Relaxed structures from a DFT study of the Σ17 (410)[001] symmetric tilt grain boundary in fcc Ir

They can include metastable forms and reference structures, such as a clean host or a free molecule. Learned potentials proposed many of the starting structures, and made any amorphous part.

One form of the boundary (Ir52), relaxed in r2SCAN:
{"group": "Cmcm", "cell": {"a": 3.845, "b": 15.853, "c": 25.048}, "sites": [["Ir", "4c", 0, 0.1577, 0.25], ["Ir", "4c", 0, 0.2255, 0.75], ["Ir", "8f", 0, 0.0123, 0.196], ["Ir", "8f", 0, 0.0444, 0.546], ["Ir", "8f", 0, 0.1031, 0.1025], ["Ir", "8f", 0, 0.1319, 0.6381], ["Ir", "8f", 0, 0.1919, 0.01], ["Ir", "8f", 0, 0.2482, 0.1594], ["Ir", "8f", 0, 0.2794, 0.5848], ["Ir", "8f", 0, 0.3386, 0.065], ["Ir", "8f", 0, 0.3671, 0.6784], ["Ir", "8f", 0, 0.3941, 0.204], ["Ir", "8f", 0, 0.4259, 0.5273], ["Ir", "8f", 0, 0.4893, 0.1207]]}

One form of the boundary (Ir104), relaxed in r2SCAN:
104
Lattice="7.69 0 0 1.9225 7.9266 0 0 0 25.0727" pbc="T T T"
Ir 2.882 0.225 0.029
Ir 6.73 0.232 0.011
Ir 2.89 6.301 0.533
Ir 6.723 6.292 0.516
Ir 4.806 4.436 0.976
Ir 8.65 4.449 1.003
Ir 2.882 2.574 1.43
Ir 6.731 2.571 1.438
Ir 0.958 0.706 1.869
Ir 4.807 0.714 1.868
Ir 4.807 6.762 2.395
Ir 8.649 6.766 2.366
Ir 2.883 4.886 2.892
Ir 6.73 4.875 2.905
Ir 0.973 3.079 3.302
Ir 4.792 3.067 3.309
Ir 2.886 1.15 3.697
Ir 6.724 1.137 3.69
Ir 2.837 7.161 4.137
Ir 6.778 7.156 4.136
Ir 4.807 5.403 4.731
Ir 0.959 1.595 5.372
Ir 4.804 1.595 5.382
Ir 2.882 3.458 5.363
Ir 6.727 3.458 5.391
Ir 8.652 5.403 6.023
Ir 2.933 7.156 6.617
Ir 6.682 7.161 6.616
Ir 2.879 1.137 7.064
Ir 6.731 1.15 7.057
Ir 0.947 3.067 7.445
Ir 4.818 3.079 7.452
Ir 2.886 4.875 7.849
Ir 6.728 4.886 7.861
Ir 4.804 6.766 8.388
Ir 8.652 6.762 8.359
Ir 0.962 0.714 8.885
Ir 4.803 0.706 8.884
Ir 2.886 2.571 9.316
Ir 6.727 2.574 9.323
Ir 4.805 4.449 9.75
Ir 8.651 4.436 9.778
Ir 2.878 6.292 10.237
Ir 6.735 6.301 10.221
Ir 2.885 0.232 10.742
Ir 6.727 0.225 10.725
Ir 0.958 2.097 11.185
Ir 4.809 2.103 11.165
Ir 2.884 3.963 11.645
Ir 6.729 3.963 11.645
Ir 4.809 5.829 12.105
Ir 8.649 5.823 12.125
Ir 2.883 7.694 12.548
Ir 6.73 7.702 12.565
Ir 2.89 1.635 13.053
Ir 6.722 1.625 13.069
Ir 0.963 3.477 13.54
Ir 4.807 3.491 13.512
Ir 2.881 5.355 13.974
Ir 6.731 5.352 13.967
Ir 4.806 7.213 14.404
Ir 8.654 7.221 14.405
Ir 0.964 1.16 14.902
Ir 4.805 1.165 14.931
Ir 6.73 3.041 15.428
Ir 2.882 3.051 15.441
Ir 8.64 4.847 15.838
Ir 4.821 4.859 15.845
Ir 2.889 6.79 16.226
Ir 6.726 6.777 16.233
Ir 2.834 0.771 16.673
Ir 6.776 0.765 16.673
Ir 4.805 2.524 17.267
Ir 2.886 4.469 17.927
Ir 6.731 4.469 17.899
Ir 4.808 6.331 17.918
Ir 8.653 6.331 17.908
Ir 0.96 2.524 18.559
Ir 2.931 0.765 19.153
Ir 6.679 0.771 19.153
Ir 2.881 6.777 19.593
Ir 6.734 6.79 19.6
Ir 4.795 4.847 19.988
Ir 8.666 4.859 19.981
Ir 2.885 3.041 20.398
Ir 6.727 3.051 20.385
Ir 0.96 1.165 20.895
Ir 4.808 1.16 20.924
Ir 4.809 7.221 21.421
Ir 8.65 7.213 21.422
Ir 2.886 5.352 21.859
Ir 6.726 5.355 21.852
Ir 0.962 3.491 22.314
Ir 4.808 3.477 22.286
Ir 2.878 1.625 22.757
Ir 6.735 1.635 22.773
Ir 2.885 7.702 23.261
Ir 6.728 7.694 23.278
Ir 4.804 5.823 23.702
Ir 8.654 5.829 23.721
Ir 2.884 3.963 24.181
Ir 6.729 3.963 24.181
Ir 4.803 2.097 24.641
Ir 0.964 2.103 24.661

One form of the boundary (Ir50), relaxed in r2SCAN:
{"group": "Cmc2_1", "cell": {"a": 3.845, "b": 15.853, "c": 24.11}, "sites": [["Ir", "4a", 0, 0.0093, 0.6499], ["Ir", "4a", 0, 0.0203, 0.8977], ["Ir", "4a", 0, 0.067, 0.4955], ["Ir", "4a", 0, 0.0787, 0.0533], ["Ir", "4a", 0, 0.092, 0.7507], ["Ir", "4a", 0, 0.1234, 0.3432], ["Ir", "4a", 0, 0.1369, 0.2042], ["Ir", "4a", 0, 0.1551, 0.592], ["Ir", "4a", 0, 0.1659, 0.9559], ["Ir", "4a", 0, 0.2147, 0.4372], ["Ir", "4a", 0, 0.2271, 0.1112], ["Ir", "4a", 0, 0.24, 0.69], ["Ir", "4a", 0, 0.2514, 0.8606], ["Ir", "4a", 0, 0.2811, 0.2764], ["Ir", "4a", 0, 0.3031, 0.5321], ["Ir", "4a", 0, 0.315, 0.0155], ["Ir", "4a", 0, 0.3382, 0.7744], ["Ir", "4a", 0, 0.3611, 0.3795], ["Ir", "4a", 0, 0.3721, 0.1729], ["Ir", "4a", 0, 0.389, 0.6283], ["Ir", "4a", 0, 0.4027, 0.9185], ["Ir", "4a", 0, 0.4515, 0.4757], ["Ir", "4a", 0, 0.4613, 0.0737], ["Ir", "4a", 0, 0.4801, 0.7216], ["Ir", "4a", 0, 0.4997, 0.8238]]}

One form of the boundary (Ir106), relaxed in r2SCAN:
106
Lattice="7.69 0 0 1.9225 7.9266 0 0 0 25.4364" pbc="T T T"
Ir 3.845 4 0.241
Ir 7.694 3.995 0.243
Ir 1.927 2.131 0.702
Ir 5.769 2.131 0.692
Ir 3.842 0.288 1.195
Ir 7.698 0.288 1.208
Ir 3.842 6.351 1.622
Ir 7.696 6.339 1.652
Ir 1.918 4.481 2.068
Ir 5.775 4.465 2.061
Ir 3.849 2.598 2.581
Ir 7.691 2.619 2.607
Ir 1.916 0.732 3.091
Ir 5.779 0.73 3.09
Ir 1.931 6.845 3.539
Ir 5.763 6.786 3.5
Ir 3.841 4.957 3.88
Ir 7.698 4.952 3.925
Ir 5.758 3.058 4.347
Ir 1.934 3.051 4.351
Ir 3.86 1.13 4.924
Ir 7.681 1.288 5.197
Ir 7.685 7.205 5.446
Ir 3.849 7.3 5.502
Ir 1.971 5.383 5.721
Ir 5.72 5.382 5.728
Ir 3.85 3.457 6.12
Ir 1.36 3.042 6.824
Ir 6.347 3.051 6.817
Ir 7.693 5.332 7.441
Ir 1.864 7.454 7.381
Ir 5.821 7.473 7.39
Ir 3.843 5.66 7.528
Ir 1.916 1.088 8.339
Ir 5.77 1.123 8.357
Ir 3.834 3.014 8.706
Ir 7.694 2.977 8.959
Ir 1.931 4.861 9.24
Ir 5.758 4.859 9.24
Ir 7.688 6.719 9.664
Ir 3.842 6.726 9.817
Ir 3.839 0.648 10.076
Ir 7.691 0.62 10.144
Ir 1.97 2.536 10.621
Ir 5.714 2.545 10.618
Ir 3.842 4.372 11.103
Ir 7.689 4.402 11.132
Ir 5.775 6.268 11.546
Ir 1.91 6.263 11.552
Ir 5.759 0.205 12.003
Ir 1.926 0.227 12.056
Ir 3.845 2.043 12.507
Ir 7.686 2.045 12.482
Ir 1.919 3.931 12.961
Ir 5.767 3.927 12.959
Ir 3.844 5.796 13.411
Ir 7.686 5.795 13.421
Ir 1.915 7.638 13.926
Ir 5.771 7.638 13.914
Ir 5.771 1.576 14.34
Ir 1.917 1.587 14.371
Ir 7.695 3.446 14.786
Ir 3.837 3.461 14.779
Ir 1.922 5.308 15.325
Ir 5.764 5.329 15.299
Ir 3.833 7.197 15.809
Ir 7.696 7.194 15.81
Ir 3.849 1.14 16.218
Ir 7.681 1.082 16.257
Ir 1.915 2.975 16.643
Ir 5.772 2.969 16.598
Ir 3.855 4.868 17.065
Ir 7.679 4.875 17.069
Ir 5.753 6.797 17.642
Ir 1.932 6.638 17.915
Ir 5.764 0.627 18.221
Ir 1.928 0.722 18.164
Ir 3.893 2.544 18.446
Ir 7.641 2.544 18.439
Ir 5.763 4.47 18.839
Ir 3.266 4.876 19.536
Ir 8.253 4.885 19.542
Ir 3.791 0.454 20.108
Ir 7.748 0.473 20.099
Ir 5.769 2.266 20.246
Ir 1.92 2.595 20.159
Ir 3.842 6.804 21.075
Ir 7.696 6.839 21.057
Ir 5.778 4.913 21.425
Ir 1.919 4.95 21.677
Ir 3.855 3.067 21.958
Ir 7.682 3.066 21.959
Ir 1.924 1.207 22.382
Ir 5.77 1.201 22.535
Ir 5.773 7.278 22.795
Ir 1.922 7.307 22.862
Ir 3.899 5.382 23.336
Ir 7.643 5.39 23.339
Ir 5.77 3.555 23.822
Ir 1.924 3.525 23.85
Ir 3.837 1.658 24.264
Ir 7.702 1.663 24.27
Ir 3.854 7.721 24.721
Ir 7.687 7.7 24.774
Ir 1.927 5.882 25.201
Ir 5.767 5.884 25.225

The cleaved cell (Ir52), relaxed in r2SCAN:
52
Lattice="3.845 0 0 -1.9225 7.9266 0 0 0 38.0478" pbc="T T F"
Ir 0.002 6.299 7.103
Ir 0.002 0.169 7.517
Ir 1.924 2.024 7.958
Ir 0.002 3.945 8.352
Ir 1.924 5.772 8.748
Ir 0.002 7.684 9.294
Ir 0.002 1.647 9.727
Ir 1.924 3.481 10.16
Ir 0.002 5.335 10.649
Ir 1.924 7.196 11.147
Ir 1.924 1.135 11.587
Ir 0.002 3.016 12.059
Ir 1.924 4.862 12.55
Ir 0.002 6.712 12.967
Ir 0.002 0.668 13.458
Ir 1.924 2.536 13.919
Ir 0.002 4.406 14.418
Ir 1.924 6.267 14.867
Ir 1.924 0.149 15.313
Ir 0.002 2.064 15.747
Ir 1.924 3.966 16.305
Ir 0.002 5.803 16.76
Ir 1.924 7.712 17.195
Ir 1.924 1.646 17.41
Ir 0.002 3.564 18.516
Ir 1.924 5.42 18.559
Ir 1.924 1.713 19.71
Ir 1.924 7.75 19.899
Ir 0.002 5.844 20.357
Ir 1.924 4.013 20.84
Ir 0.002 2.112 21.365
Ir 1.924 0.195 21.788
Ir 1.924 6.318 22.252
Ir 0.002 4.455 22.695
Ir 1.924 2.582 23.203
Ir 0.002 0.725 23.665
Ir 0.002 6.778 24.134
Ir 1.924 4.911 24.569
Ir 0.002 3.054 25.057
Ir 1.924 1.186 25.524
Ir 1.924 7.256 25.982
Ir 0.002 5.384 26.461
Ir 1.924 3.52 26.908
Ir 0.002 1.664 27.388
Ir 0.002 7.732 27.891
Ir 1.924 5.898 28.324
Ir 0.002 4.011 28.752
Ir 1.924 2.095 29.302
Ir 0.002 0.274 29.694
Ir 0.002 6.273 30.09
Ir 1.924 4.419 30.531
Ir 0.002 2.627 30.944
